Relaxed surfaces of Ta3Ti2Mo4 (I4/mmm)

Miller indices refer to the conventional cell with roughly a = 3.2 Å, c = 28.9 Å. A slab's termination, or an adsorbate's site, needn't be the most stable one. Unless it was free, the lattice is the bulk crystal's, which may come from another functional.

A (001) slab (4 Mo, 3 Ta and 2 Ti atoms), relaxed in RPBE:
9
Lattice="3.2467 0 0 0 3.2467 0 0 0 27.5612" pbc="T T F"
Ti 0 0 7.485
Mo 1.623 1.623 8.885
Ta 0 0 10.534
Mo 1.623 1.623 12.163
Ta 0 0 13.781
Mo 1.623 1.623 15.398
Ta 0 0 17.027
Mo 1.623 1.623 18.676
Ti 0 0 20.076

A (001) slab with CO added as an adsorbate (1 C, 16 Mo, 1 O, 12 Ta and 8 Ti atoms), relaxed in RPBE with the first 20 atoms held:
38
Lattice="6.4934 0 0 0 6.4934 0 0 0 27.5612" pbc="T T F"
Ti 0 0 6.235
Ti 3.247 0 6.235
Ti 0 3.247 6.235
Ti 3.247 3.247 6.235
Mo 1.623 1.623 7.635
Mo 4.87 1.623 7.635
Mo 1.623 4.87 7.635
Mo 4.87 4.87 7.635
Ta 0 0 9.284
Ta 3.247 0 9.284
Ta 0 3.247 9.284
Ta 3.247 3.247 9.284
Mo 1.623 1.623 10.913
Mo 4.87 1.623 10.913
Mo 1.623 4.87 10.913
Mo 4.87 4.87 10.913
Ta 0 0 12.531
Ta 3.247 0 12.531
Ta 0 3.247 12.531
Ta 3.247 3.247 12.531
Mo 4.875 4.87 14.138
Mo 1.625 1.623 14.164
Mo 4.873 1.623 14.154
Mo 1.623 4.87 14.153
Ta 0.016 0.018 15.8
Ta 3.235 0.019 15.772
Ta 0.016 3.229 15.8
Ta 3.235 3.228 15.772
Mo 4.875 4.87 17.286
Mo 4.866 1.624 17.438
Mo 1.623 4.87 17.417
Mo 1.623 1.624 17.46
Ti 3.328 3.31 18.891
Ti 3.327 6.431 18.89
Ti 6.38 3.388 18.979
Ti 6.381 6.353 18.979
C 4.729 4.871 19.532
O 5.962 4.871 20.307
